Relaxed surfaces of Ti3B4 (Immm)

Miller indices refer to the conventional cell with roughly a = 3.0 Å, b = 3.3 Å, c = 13.7 Å. A slab's termination, or an adsorbate's site, needn't be the most stable one. Unless it was free, the lattice is the bulk crystal's, which may come from another functional.

A (001) slab with H added as an adsorbate (32 B, 1 H and 24 Ti atoms), relaxed in r2SCAN with the first 28 atoms held:
57
Lattice="0 6.5123 0 -6.0664 -3.2562 0 0 0 26.6426" pbc="T T F"
Ti -4.55 0 6.182
Ti -1.517 0 6.182
Ti -4.55 3.256 6.182
Ti -1.517 3.256 6.182
B -3.033 -1.628 6.873
B -3.033 1.628 6.873
B 0 1.628 6.873
B 0 4.884 6.873
B -4.55 -1.628 7.774
B -4.55 1.628 7.774
B -1.517 1.628 7.774
B -1.517 4.884 7.774
Ti -3.033 0 8.649
Ti 0 0 8.649
Ti -3.033 3.256 8.649
Ti 0 3.256 8.649
B -4.55 -1.628 9.546
B -4.55 1.628 9.546
B -1.517 1.628 9.546
B -1.517 4.884 9.546
B -3.033 -1.628 10.467
B -3.033 1.628 10.467
B 0 1.628 10.467
B 0 4.884 10.467
Ti -4.55 0 11.18
Ti -1.517 0 11.18
Ti -4.55 3.256 11.18
Ti -1.517 3.256 11.18
Ti -3.034 -1.628 12.963
Ti -3.033 1.628 12.96
Ti 0 1.628 12.963
Ti -0.001 4.884 12.96
B -4.55 0 13.681
B -1.517 0 13.681
B -4.55 3.257 13.681
B -1.517 3.256 13.681
B -3.029 -0.001 14.602
B -0.005 0.002 14.602
B -3.029 3.258 14.602
B -0.005 3.255 14.602
Ti -4.55 -1.628 15.5
Ti -4.55 1.628 15.483
Ti -1.514 1.628 15.503
Ti -1.52 4.885 15.503
B -3.027 0.002 16.375
B -0.007 -0.001 16.375
B -3.027 3.255 16.375
B -0.007 3.258 16.375
B -4.55 0.042 17.237
B -4.55 3.216 17.237
B -1.517 0.001 17.3
B -1.517 3.257 17.3
Ti -3.031 1.629 17.95
Ti -0.003 4.885 17.949
Ti -5.953 -1.628 18.022
Ti -3.148 -1.628 18.022
H -4.551 -1.628 19.351

A (001) slab with H added as an adsorbate (32 B, 1 H and 24 Ti atoms), relaxed in r2SCAN with the first 28 atoms held:
57
Lattice="0 6.5123 0 -6.0664 -3.2562 0 0 0 26.6426" pbc="T T F"
Ti -4.55 0 6.182
Ti -1.517 0 6.182
Ti -4.55 3.256 6.182
Ti -1.517 3.256 6.182
B -3.033 -1.628 6.873
B -3.033 1.628 6.873
B 0 1.628 6.873
B 0 4.884 6.873
B -4.55 -1.628 7.774
B -4.55 1.628 7.774
B -1.517 1.628 7.774
B -1.517 4.884 7.774
Ti -3.033 0 8.649
Ti 0 0 8.649
Ti -3.033 3.256 8.649
Ti 0 3.256 8.649
B -4.55 -1.628 9.546
B -4.55 1.628 9.546
B -1.517 1.628 9.546
B -1.517 4.884 9.546
B -3.033 -1.628 10.467
B -3.033 1.628 10.467
B 0 1.628 10.467
B 0 4.884 10.467
Ti -4.55 0 11.18
Ti -1.517 0 11.18
Ti -4.55 3.256 11.18
Ti -1.517 3.256 11.18
Ti -3.034 1.628 12.962
Ti 0 1.628 12.962
Ti -3.032 4.884 12.962
Ti 0 4.884 12.962
B -4.551 -0.001 13.68
B -1.516 0.001 13.68
B -4.551 3.257 13.68
B -1.516 3.255 13.68
B -3.033 0 14.598
B 0 0.002 14.603
B -3.033 3.256 14.598
B 0 3.254 14.603
Ti -4.548 -1.628 15.499
Ti -4.552 1.628 15.494
Ti -1.518 1.628 15.499
Ti -1.514 4.884 15.494
B -3.033 0 16.369
B -3.033 3.256 16.369
B 0 3.259 16.377
B 0 6.509 16.377
B -4.546 0.008 17.273
B -1.521 -0.008 17.273
B -4.546 3.248 17.273
B -1.521 3.264 17.273
Ti -3.053 -1.628 17.957
Ti -3.014 1.628 17.957
Ti 0 1.628 18.036
Ti 0 4.884 17.959
H 0 1.628 19.833

A (001) slab with N added as an adsorbate (32 B, 1 N and 24 Ti atoms), relaxed in r2SCAN with the first 28 atoms held:
57
Lattice="0 6.5123 0 -6.0664 -3.2562 0 0 0 26.6426" pbc="T T F"
Ti -4.55 0 6.182
Ti -1.517 0 6.182
Ti -4.55 3.256 6.182
Ti -1.517 3.256 6.182
B -3.033 -1.628 6.873
B -3.033 1.628 6.873
B 0 1.628 6.873
B 0 4.884 6.873
B -4.55 -1.628 7.774
B -4.55 1.628 7.774
B -1.517 1.628 7.774
B -1.517 4.884 7.774
Ti -3.033 0 8.649
Ti 0 0 8.649
Ti -3.033 3.256 8.649
Ti 0 3.256 8.649
B -4.55 -1.628 9.546
B -4.55 1.628 9.546
B -1.517 1.628 9.546
B -1.517 4.884 9.546
B -3.033 -1.628 10.467
B -3.033 1.628 10.467
B 0 1.628 10.467
B 0 4.884 10.467
Ti -4.55 0 11.18
Ti -1.517 0 11.18
Ti -4.55 3.256 11.18
Ti -1.517 3.256 11.18
Ti -3.033 -1.625 12.959
Ti -3.033 1.625 12.959
Ti 0 1.631 12.959
Ti -0.001 4.881 12.959
B -4.55 0 13.693
B -1.521 0 13.684
B -4.55 3.256 13.666
B -1.512 3.256 13.684
B -3.032 0 14.619
B -0.005 0 14.586
B -3.028 3.256 14.586
B -0.001 3.256 14.619
Ti -4.55 -1.614 15.49
Ti -4.55 1.614 15.49
Ti -1.517 1.628 15.509
Ti -1.517 4.884 15.509
B -0.028 0 16.323
B -3.006 3.256 16.323
B -3.032 0 16.42
B -0.002 3.256 16.42
B -4.55 3.256 17.131
B -4.55 0 17.326
B -1.52 0 17.298
B -1.514 3.256 17.298
Ti -5.992 -1.732 17.996
Ti -5.992 1.732 17.996
Ti -3.108 1.732 17.996
Ti -3.108 4.78 17.996
N -4.55 3.256 18.648

A (112) slab (20 B and 15 Ti atoms), relaxed in r2SCAN:
35
Lattice="4.45 0 0 -0.1576 7.2104 0 0 0 24.1457" pbc="T T F"
B 1.25 1.434 7.47
Ti 3.441 2.026 7.571
B 0.067 5.677 7.687
Ti 2.203 6.519 7.925
B 0.175 0.147 8.055
Ti 1.188 3.771 8.125
B 3.449 4.501 8.323
B 3.572 0.697 9.452
Ti 1.339 1.397 9.71
B 2.381 5.009 9.68
Ti 0.158 5.861 10.008
Ti 3.574 3.092 10.206
B 2.38 6.689 10.235
B 1.343 3.784 10.447
B 1.509 0.016 11.587
Ti 3.729 0.712 11.807
B 0.311 4.319 11.797
Ti 2.54 5.161 12.073
Ti 1.509 2.399 12.339
B 0.319 6.003 12.349
B 3.728 3.095 12.559
B 3.737 6.538 13.699
Ti 1.663 0.019 13.939
B 2.701 3.632 13.911
Ti 0.472 4.461 14.138
Ti 3.899 1.715 14.436
B 2.699 5.313 14.465
B 1.666 2.414 14.694
B 1.631 5.821 15.822
Ti 3.892 6.55 16.02
B 0.613 2.965 16.091
Ti 2.877 3.803 16.221
B 0.563 4.645 16.458
Ti 1.796 1.085 16.575
B 3.988 1.678 16.676

A (114) slab (24 B and 18 Ti atoms), relaxed in r2SCAN:
42
Lattice="4.45 0 0 1.9099 8.1712 0 0 0 24.9759" pbc="T T F"
Ti 1.167 3.13 7.422
B 4.512 5.012 7.476
B 3.449 3.761 7.827
Ti 2.21 5.748 7.929
B 5.538 7.919 8.034
Ti 1.372 0.276 8.302
B 4.48 6.524 8.26
Ti 3.598 1.832 9.135
B 2.376 3.829 9.217
B 1.347 2.437 9.593
B 3.417 6.685 9.748
Ti 4.616 4.571 9.756
B 2.38 5.303 10.2
Ti 5.634 7.287 10.178
Ti 1.5 0.622 11.1
B 4.763 2.6 11.057
B 3.73 1.237 11.496
Ti 2.54 3.346 11.56
B 1.349 5.466 11.632
B 4.766 4.08 12.043
Ti 3.575 6.076 12.025
B 2.697 1.411 12.933
Ti 5.798 7.586 12.951
B 1.664 0.026 13.344
Ti 4.923 2.145 13.416
B 3.733 4.254 13.479
B 2.7 2.892 13.919
Ti 1.513 4.869 13.876
B 0.633 0.188 14.776
Ti 3.738 6.375 14.798
Ti 2.846 0.92 15.22
B 5.956 6.977 15.228
B 1.665 3.055 15.383
B 0.637 1.662 15.759
Ti 3.865 3.66 15.841
Ti 1.641 5.216 16.674
B 4.893 7.138 16.716
B 3.835 5.743 16.942
Ti 2.713 7.914 17.047
B 4.014 1.73 17.149
B 2.951 0.479 17.5
Ti 1.846 2.361 17.554

A (015) slab (20 B and 15 Ti atoms), relaxed in r2SCAN:
35
Lattice="3.0332 0 0 1.5166 10.6457 0 0 0 23.8419" pbc="T T F"
B 1.517 5.782 7.498
Ti 1.517 3.431 7.588
B 3.033 9.911 7.568
Ti 3.033 7.485 7.776
Ti 3.033 0.931 7.857
B 3.033 5.15 7.984
B 1.517 9.304 8.023
B 1.517 8.157 9.427
B 1.517 1.722 9.471
Ti 1.517 5.837 9.732
Ti 3.033 3.451 9.934
Ti 3.033 9.98 9.877
B 3.033 7.57 10.134
B 3.033 1.136 10.184
B 3.033 0.006 11.559
B 1.517 4.197 11.59
Ti 1.517 8.324 11.774
Ti 1.517 1.804 11.921
Ti 3.033 5.929 12.068
B 3.033 3.601 12.283
B 3.033 10.056 12.251
B 3.033 2.471 13.658
B 1.517 6.683 13.707
Ti 3.033 0.157 13.908
Ti 1.517 4.273 13.965
Ti 3.033 8.416 14.11
B 1.517 1.885 14.371
B 3.033 6.096 14.415
B 3.033 4.949 15.819
B 1.517 9.103 15.858
Ti 3.033 2.676 15.985
Ti 1.517 6.768 16.066
Ti 1.517 0.176 16.253
B 1.517 4.342 16.274
B 3.033 8.471 16.344

A (017) slab (28 B and 21 Ti atoms), relaxed in r2SCAN:
49
Lattice="3.0332 0 0 1.5166 13.3021 0 0 0 26.1935" pbc="T T F"
B 3.033 10.791 7.508
Ti 1.517 12.435 7.617
B 1.517 6.674 8.098
Ti 3.033 8.406 8.118
B 1.517 10.239 8.07
Ti 1.517 4.369 8.55
B 3.033 6.114 8.682
B 1.517 0.145 9.077
Ti 3.033 1.94 9.23
B 1.517 9.325 9.645
Ti 3.033 11.178 9.798
B 1.517 12.996 9.83
Ti 1.517 7.076 10.291
B 3.033 8.847 10.432
B 1.517 2.969 10.678
Ti 3.033 4.752 10.886
Ti 1.517 0.653 11.411
B 1.517 12.107 11.362
B 3.033 2.506 11.476
Ti 1.517 9.849 11.935
B 3.033 11.627 12.141
B 1.517 5.747 12.399
Ti 3.033 7.529 12.592
B 3.033 1.598 13.007
Ti 1.517 3.436 13.097
B 3.033 5.275 13.186
Ti 1.517 12.646 13.601
B 1.517 1.125 13.795
B 1.517 8.548 14.053
Ti 3.033 10.325 14.259
B 3.033 4.366 14.717
Ti 1.517 6.219 14.783
B 3.033 8.067 14.832
Ti 3.033 2.12 15.308
B 1.517 3.903 15.515
B 1.517 11.327 15.761
Ti 3.033 13.098 15.903
B 3.033 7.179 16.364
Ti 1.517 8.997 16.395
B 3.033 10.85 16.548
Ti 3.033 4.932 16.964
B 1.517 6.728 17.117
B 3.033 0.758 17.512
Ti 1.517 2.503 17.644
B 1.517 0.199 18.096
B 3.033 9.936 18.124
Ti 1.517 11.768 18.075
Ti 3.033 7.74 18.577
B 1.517 9.384 18.686

A (011) slab (32 B and 24 Ti atoms), relaxed in r2SCAN:
56
Lattice="3.0332 0 0 0 14.1018 0 0 0 27.3727" pbc="T T F"
Ti 0 14.071 7.522
Ti 1.517 11.676 7.975
Ti 0 4.565 8.082
B 0 2.081 8.569
B 1.517 1.269 8.675
B 1.517 9.132 8.717
B 0 8.281 8.8
B 0 6.566 9.137
B 1.517 13.618 9.161
B 1.517 5.675 9.322
B 0 12.709 9.36
Ti 1.517 3.229 9.906
Ti 0 10.269 9.887
Ti 0 0.743 10.535
Ti 1.517 7.783 10.546
Ti 0 5.324 11.097
Ti 1.517 12.379 11.124
B 0 2.882 11.688
B 1.517 9.933 11.686
B 1.517 1.987 11.898
B 0 9.039 11.897
B 1.517 0.268 12.324
B 0 7.32 12.319
B 1.517 6.419 12.515
B 0 13.474 12.525
Ti 1.517 3.981 13.093
Ti 0 11.029 13.085
Ti 0 1.505 13.683
Ti 1.517 8.554 13.69
Ti 0 6.077 14.28
Ti 1.517 13.131 14.287
B 1.517 10.686 14.848
B 0 3.639 14.858
B 0 9.791 15.049
B 1.517 2.739 15.054
B 1.517 1.019 15.476
B 0 8.071 15.474
B 0 0.126 15.686
B 1.517 7.177 15.684
Ti 0 11.781 16.249
Ti 1.517 4.734 16.276
Ti 0 2.275 16.826
Ti 1.517 9.315 16.837
Ti 0 6.829 17.467
Ti 1.517 13.891 17.486
B 1.517 11.451 18.013
B 0 4.384 18.051
B 1.517 3.492 18.236
B 0 10.542 18.212
B 1.517 1.778 18.573
B 0 0.926 18.655
B 0 8.79 18.697
B 1.517 7.977 18.803
Ti 1.517 5.493 19.29
Ti 0 12.484 19.397
Ti 1.517 10.089 19.851

A (118) slab (32 B and 24 Ti atoms), relaxed in r2SCAN:
56
Lattice="4.45 0 0 1.5948 11.2196 0 0 0 26.8641" pbc="T T F"
Ti 5.467 7.714 7.521
B 3.288 8.184 8.009
B 4.364 9.496 8.081
Ti 3.432 6.021 8.803
Ti 2.041 10.055 8.755
B 4.317 10.683 9.313
B 1.19 6.448 9.364
B 2.236 7.848 9.404
B 3.794 0.844 9.541
Ti 1.521 1.276 9.976
Ti 1.352 4.284 10.107
Ti 4.453 8.372 10.133
B 3.571 4.727 10.711
B 4.615 6.111 10.756
B 2.223 8.935 10.786
B 3.259 10.377 10.793
Ti 3.744 2.468 11.308
Ti 5.471 10.803 11.385
Ti 2.39 6.642 11.451
B 1.508 2.904 11.942
B 2.539 4.345 12.066
B 4.615 7.178 12.156
B 5.645 8.617 12.204
Ti 1.654 0.695 12.745
Ti 3.416 9.054 12.75
Ti 4.771 4.883 12.771
B 3.884 1.142 13.304
B 0.469 2.582 13.36
B 2.544 5.416 13.504
B 3.579 6.856 13.561
Ti 2.692 3.116 14.093
Ti 1.358 7.304 14.119
Ti 5.641 10.164 14.114
B 2.848 0.82 14.708
B 3.413 10.601 14.66
B 4.924 3.654 14.798
B 1.505 5.095 14.922
Ti 0.623 1.357 15.413
Ti 3.587 8.415 15.479
Ti 3.718 5.53 15.556
B 2.848 1.887 16.108
B 1.348 8.841 16.071
B 2.385 10.283 16.078
B 3.892 3.272 16.153
Ti 4.605 10.846 16.731
Ti 1.661 3.714 16.757
Ti 1.492 6.723 16.888
B 3.669 7.155 17.323
B 0.776 0.15 17.46
B 1.823 1.55 17.5
B 4.741 8.535 17.551
Ti 4.031 1.977 18.061
Ti 2.567 9.163 18.109
B 4.694 9.722 18.783
B 5.769 11.035 18.855
Ti 1.995 0.284 19.343

A (011) slab (16 B and 12 Ti atoms), relaxed in r2SCAN with the first 12 atoms held:
28
Lattice="3.0332 0 0 1.5166 7.0509 0 0 0 26.7859" pbc="T T F"
Ti 3.033 5.33 11.105
B 3.033 2.886 11.685
B 1.517 1.987 11.898
B 1.517 0.269 12.306
B 1.517 6.42 12.52
Ti 1.517 3.976 13.1
Ti 3.033 1.504 13.686
Ti 3.033 6.082 14.273
B 3.033 3.638 14.853
B 1.517 2.738 15.067
B 1.517 1.021 15.474
B 3.033 0.121 15.688
Ti 1.517 7.026 7.511
Ti 3.033 4.62 7.965
B 3.033 2.095 8.578
B 1.517 1.275 8.667
B 3.033 6.577 9.151
B 1.517 5.665 9.349
Ti 1.517 3.233 9.902
Ti 3.033 0.749 10.529
Ti 1.517 4.728 16.274
Ti 3.033 2.276 16.829
Ti 3.033 6.84 17.484
B 3.033 4.388 18.058
B 1.517 3.498 18.247
B 1.517 1.778 18.581
B 3.033 0.939 18.672
Ti 1.517 5.485 19.294

A (116) slab (28 B and 21 Ti atoms), relaxed in r2SCAN:
49
Lattice="4.45 0 0 -0.4727 9.5602 0 0 0 26.2029" pbc="T T F"
Ti 1.022 8.855 7.499
B 0.387 1.137 7.822
B 3.286 9.394 7.908
Ti 2.514 1.782 8.414
B 0.34 2.473 8.885
B 1.408 3.875 8.918
Ti 3.419 7.352 8.964
Ti 3.586 4.353 9.287
B 2.232 9.247 9.35
B 1.179 7.868 9.504
Ti 0.473 0.296 10.004
B 3.732 2.369 10.387
Ti 1.368 5.717 10.434
B 2.697 0.941 10.573
Ti 1.495 2.875 10.915
B 0.152 7.669 10.904
B 3.574 6.235 11.006
Ti 2.388 8.304 11.526
B 1.663 0.809 12.014
Ti 3.723 4.166 12.116
B 0.158 8.926 12.155
Ti 3.888 1.329 12.506
B 2.539 6.12 12.466
B 1.503 4.695 12.612
Ti 0.315 6.754 13.101
B 3.577 8.814 13.591
Ti 1.665 2.619 13.697
B 2.541 7.389 13.737
B 0.472 4.583 14.048
Ti 1.357 9.343 14.086
B 3.89 3.14 14.189
Ti 2.693 5.205 14.677
B 1.506 7.273 15.196
Ti 4.058 1.073 15.288
B 0.478 5.84 15.299
B 2.856 3.008 15.629
B 1.821 1.58 15.816
Ti 3.712 7.792 15.769
Ti 0.63 3.653 16.199
B 3.901 5.64 16.699
B 2.848 4.262 16.853
Ti 1.494 9.156 16.916
Ti 1.661 6.157 17.239
B 4.145 0.074 17.285
B 0.763 1.475 17.318
Ti 3.039 2.166 17.789
B 1.795 4.115 18.295
B 0.716 2.812 18.381
Ti 4.059 4.654 18.703

A (100) slab (28 B and 21 Ti atoms), relaxed in r2SCAN:
49
Lattice="3.2562 0 0 0 13.7207 0 0 0 23.7996" pbc="T T F"
Ti 0 0 7.347
Ti 1.628 4.401 7.278
Ti 1.628 9.32 7.278
B 1.628 1.788 7.432
B 0 5.997 7.404
B 0 7.724 7.404
B 1.628 11.932 7.432
Ti 0 2.552 8.834
Ti 1.628 6.86 8.835
Ti 0 11.169 8.834
B 1.628 0.871 8.874
B 0 5.031 8.85
B 0 8.69 8.85
B 1.628 12.85 8.874
Ti 0 0 10.397
B 1.628 1.811 10.382
Ti 1.628 4.319 10.378
B 0 5.972 10.381
B 0 7.749 10.381
Ti 1.628 9.401 10.378
B 1.628 11.91 10.382
B 1.628 0.889 11.9
Ti 0 2.544 11.9
B 0 5.056 11.9
Ti 1.628 6.86 11.9
B 0 8.665 11.9
Ti 0 11.176 11.9
B 1.628 12.832 11.9
Ti 0 0 13.403
B 1.628 1.811 13.418
Ti 1.628 4.319 13.421
B 0 5.972 13.419
B 0 7.749 13.419
Ti 1.628 9.401 13.421
B 1.628 11.91 13.418
B 1.628 0.871 14.926
B 0 5.031 14.95
B 0 8.69 14.95
B 1.628 12.85 14.926
Ti 0 2.552 14.966
Ti 1.628 6.86 14.964
Ti 0 11.169 14.966
B 1.628 1.788 16.368
B 0 5.997 16.396
B 0 7.724 16.396
B 1.628 11.932 16.368
Ti 0 0 16.453
Ti 1.628 4.401 16.521
Ti 1.628 9.32 16.521

A (010) slab (28 B and 21 Ti atoms), relaxed in r2SCAN:
49
Lattice="3.0332 0 0 0 13.7207 0 0 0 24.4685" pbc="T T F"
Ti 1.517 2.515 7.357
B 0 5.975 7.435
B 0 7.745 7.435
Ti 1.517 11.206 7.357
Ti 0 0 7.45
B 1.517 5.113 7.537
B 1.517 8.607 7.537
Ti 0 4.293 8.948
Ti 0 9.427 8.948
B 1.517 0.891 8.97
B 0 1.82 8.957
Ti 1.517 6.86 9.001
B 0 11.901 8.957
B 1.517 12.83 8.97
Ti 0 0 10.586
Ti 1.517 2.53 10.607
B 1.517 5.05 10.613
B 0 5.968 10.617
B 0 7.752 10.617
B 1.517 8.671 10.613
Ti 1.517 11.191 10.607
B 1.517 0.882 12.234
B 0 1.799 12.234
Ti 0 4.308 12.234
Ti 1.517 6.86 12.234
Ti 0 9.413 12.234
B 0 11.922 12.234
B 1.517 12.839 12.234
Ti 0 0 13.882
Ti 1.517 2.53 13.861
B 1.517 5.05 13.856
B 0 5.968 13.852
B 0 7.752 13.852
B 1.517 8.671 13.856
Ti 1.517 11.191 13.861
B 1.517 0.891 15.499
B 0 1.82 15.512
Ti 0 4.293 15.521
Ti 1.517 6.86 15.468
Ti 0 9.427 15.521
B 0 11.901 15.512
B 1.517 12.83 15.499
B 1.517 5.113 16.932
B 1.517 8.607 16.932
Ti 0 0 17.018
B 0 5.975 17.033
B 0 7.745 17.033
Ti 1.517 2.515 17.111
Ti 1.517 11.206 17.111

A (031) slab (40 B and 30 Ti atoms), relaxed in r2SCAN with the first 26 atoms held:
70
Lattice="3.0332 0 0 1.5166 20.6454 0 0 0 25.3197" pbc="T T F"
Ti 3.033 18.369 10.796
B 3.033 15.865 10.994
B 1.517 14.943 11.067
B 1.517 13.183 11.207
B 3.033 12.261 11.28
Ti 3.033 9.757 11.478
Ti 1.517 7.224 11.678
Ti 3.033 4.691 11.878
B 1.517 1.265 12.149
B 3.033 2.187 12.076
B 3.033 20.151 12.289
B 1.517 19.229 12.362
Ti 1.517 16.725 12.56
Ti 3.033 14.192 12.76
Ti 1.517 11.658 12.96
B 3.033 8.232 13.231
B 1.517 9.154 13.159
B 1.517 5.551 13.444
B 3.033 6.473 13.371
Ti 1.517 3.047 13.642
Ti 3.033 0.514 13.842
Ti 3.033 18.626 14.042
B 3.033 16.122 14.241
B 1.517 15.2 14.313
B 3.033 12.518 14.526
B 1.517 13.44 14.453
Ti 1.517 20.605 7.503
Ti 3.033 18.175 7.578
B 1.517 14.687 7.9
B 3.033 15.556 7.93
B 1.517 12.922 8.042
Ti 3.033 9.469 8.244
B 3.033 12.071 8.212
Ti 1.517 6.974 8.544
Ti 3.033 4.442 8.643
B 1.517 1.068 8.845
B 3.033 1.894 8.888
B 1.517 18.976 9.11
B 3.033 19.907 9.057
Ti 1.517 16.488 9.267
Ti 3.033 13.933 9.525
Ti 1.517 11.37 9.687
B 1.517 8.903 9.898
B 3.033 7.98 9.985
B 3.033 6.204 10.128
B 1.517 5.275 10.183
Ti 1.517 2.801 10.378
Ti 3.033 0.254 10.599
Ti 3.033 10.007 14.734
Ti 1.517 7.498 14.902
Ti 3.033 4.942 15.163
B 3.033 2.463 15.334
B 1.517 1.534 15.393
B 3.033 20.402 15.533
B 1.517 19.478 15.622
Ti 1.517 17.012 15.834
Ti 3.033 14.449 15.994
Ti 1.517 11.893 16.244
B 1.517 9.391 16.442
B 1.517 5.881 16.504
B 3.033 8.481 16.488
B 3.033 6.731 16.553
Ti 1.517 3.282 16.871
Ti 3.033 0.764 16.978
B 3.033 16.31 17.311
Ti 3.033 18.917 17.275
B 1.517 15.462 17.479
B 3.033 12.833 17.603
B 1.517 13.693 17.627
Ti 3.033 10.276 17.833

A (012) slab (28 B and 21 Ti atoms), relaxed in r2SCAN:
49
Lattice="3.0332 0 0 0 15.1878 0 0 0 25.0748" pbc="T T F"
B 1.517 10.543 7.612
B 0 9.778 7.847
Ti 0 6.019 7.889
Ti 0 1.423 8.283
Ti 0 11.916 8.448
B 0 8.171 8.522
B 0 3.701 8.877
B 1.517 7.335 8.891
B 1.517 2.928 9.152
Ti 1.517 14.327 9.215
Ti 1.517 9.656 9.677
B 1.517 1.323 9.985
Ti 1.517 5.093 9.96
B 1.517 12.001 10.267
B 0 0.475 10.362
Ti 0 7.385 10.698
B 0 11.182 10.685
Ti 0 2.798 11.084
Ti 0 13.386 11.401
B 0 9.585 11.48
B 0 5.121 11.771
B 1.517 8.749 11.866
B 1.517 4.284 12.147
Ti 1.517 0.494 12.157
Ti 1.517 11.084 12.537
B 1.517 2.697 12.928
Ti 1.517 6.487 12.918
B 1.517 13.42 13.208
B 0 1.86 13.303
B 0 12.583 13.594
Ti 0 8.783 13.674
Ti 0 4.183 13.991
B 0 10.987 14.39
Ti 0 14.784 14.377
B 0 6.506 14.713
B 1.517 10.168 14.808
Ti 1.517 1.888 15.115
B 1.517 5.658 15.09
Ti 1.517 12.513 15.398
B 1.517 4.053 15.923
Ti 1.517 7.842 15.86
B 0 3.28 16.198
B 1.517 14.834 16.184
Ti 0 10.253 16.626
B 0 13.998 16.552
Ti 0 5.558 16.792
Ti 0 0.962 17.186
B 0 12.391 17.228
B 1.517 11.626 17.463

A (014) slab (36 B and 27 Ti atoms), relaxed in r2SCAN:
63
Lattice="3.0332 0 0 0 18.9182 0 0 0 25.3705" pbc="T T F"
B 1.517 0.571 7.533
Ti 1.517 17.189 7.517
B 0 18.83 7.882
Ti 0 2.261 8.038
B 0 4.674 8.077
B 1.517 4.027 8.465
Ti 1.517 6.304 8.55
Ti 0 8.817 8.556
B 0 11.16 8.713
B 1.517 10.482 9.125
B 1.517 15.279 9.141
Ti 1.517 12.835 9.185
B 0 14.602 9.603
B 1.517 2.738 9.739
Ti 0 16.92 9.732
Ti 1.517 0.404 9.786
B 0 6.912 10.241
B 0 2.07 10.375
Ti 0 4.496 10.386
B 1.517 6.252 10.886
Ti 1.517 8.581 10.889
Ti 0 10.986 10.943
B 0 13.328 10.894
B 1.517 12.66 11.532
Ti 1.517 15.08 11.519
B 1.517 17.496 11.463
Ti 0 0.235 12.123
Ti 1.517 2.643 12.09
B 1.517 4.979 12.132
B 0 16.82 12.076
B 0 9.141 12.615
Ti 0 6.725 12.685
B 0 4.31 12.755
B 1.517 8.471 13.238
Ti 0 13.216 13.247
Ti 1.517 10.808 13.28
B 0 15.548 13.295
B 1.517 0.791 13.839
B 1.517 14.873 13.907
Ti 1.517 17.289 13.851
Ti 0 2.465 14.427
B 0 0.123 14.476
Ti 1.517 4.87 14.482
B 1.517 7.198 14.484
Ti 0 8.954 14.984
B 0 11.381 14.995
B 0 6.539 15.13
B 1.517 10.713 15.631
Ti 1.517 13.047 15.585
Ti 0 15.449 15.638
B 0 17.767 15.767
Ti 1.517 0.615 16.185
B 1.517 2.969 16.245
B 1.517 17.09 16.229
B 0 2.291 16.658
Ti 0 4.634 16.814
Ti 1.517 7.146 16.821
B 1.517 9.423 16.906
B 0 8.776 17.294
Ti 0 11.19 17.332
B 0 13.539 17.489
B 1.517 12.88 17.837
Ti 1.517 15.18 17.853

A (014) slab (36 B and 27 Ti atoms), relaxed in r2SCAN with the first 24 atoms held:
63
Lattice="3.0332 0 0 0 18.9182 0 0 0 25.4541" pbc="T T F"
B 0 9.157 10.892
B 0 4.294 11.019
Ti 0 6.725 10.956
B 1.517 8.486 11.529
Ti 0 13.221 11.525
Ti 1.517 10.81 11.568
B 0 15.544 11.564
B 1.517 0.819 12.073
Ti 1.517 17.305 12.137
B 1.517 14.874 12.2
B 0 0.148 12.71
Ti 0 2.472 12.749
Ti 1.517 4.882 12.705
B 1.517 7.206 12.744
Ti 0 8.967 13.317
B 0 11.399 13.254
B 0 6.535 13.381
B 1.517 10.728 13.891
Ti 1.517 13.052 13.93
Ti 0 15.462 13.886
B 0 17.786 13.925
B 1.517 3.061 14.435
Ti 1.517 0.629 14.498
B 1.517 17.115 14.562
B 1.517 15.293 7.62
Ti 1.517 0.472 8
Ti 0 16.86 8.012
B 0 14.632 8.077
B 1.517 2.805 8.183
B 0 2.125 8.599
Ti 0 4.471 8.646
B 0 6.907 8.677
B 1.517 6.25 9.074
Ti 1.517 8.533 9.181
Ti 0 11.032 9.172
B 0 13.314 9.218
B 1.517 17.487 9.702
B 1.517 12.626 9.845
Ti 1.517 15.066 9.844
B 0 16.835 10.344
Ti 0 0.234 10.353
Ti 1.517 2.628 10.409
B 1.517 4.959 10.357
Ti 0 4.723 15.044
B 0 2.389 15.094
Ti 1.517 7.117 15.099
B 1.517 9.44 15.118
Ti 0 11.203 15.636
B 0 13.631 15.614
B 0 8.784 15.768
B 1.517 12.95 16.24
Ti 1.517 15.265 16.256
Ti 0 17.732 16.306
B 0 1.096 16.367
B 1.517 0.433 16.773
Ti 1.517 2.876 16.808
B 1.517 5.219 16.852
B 0 4.539 17.271
Ti 0 6.878 17.444
Ti 1.517 9.385 17.449
B 1.517 11.666 17.529
Ti 0 13.384 17.87
B 0 11.038 17.953
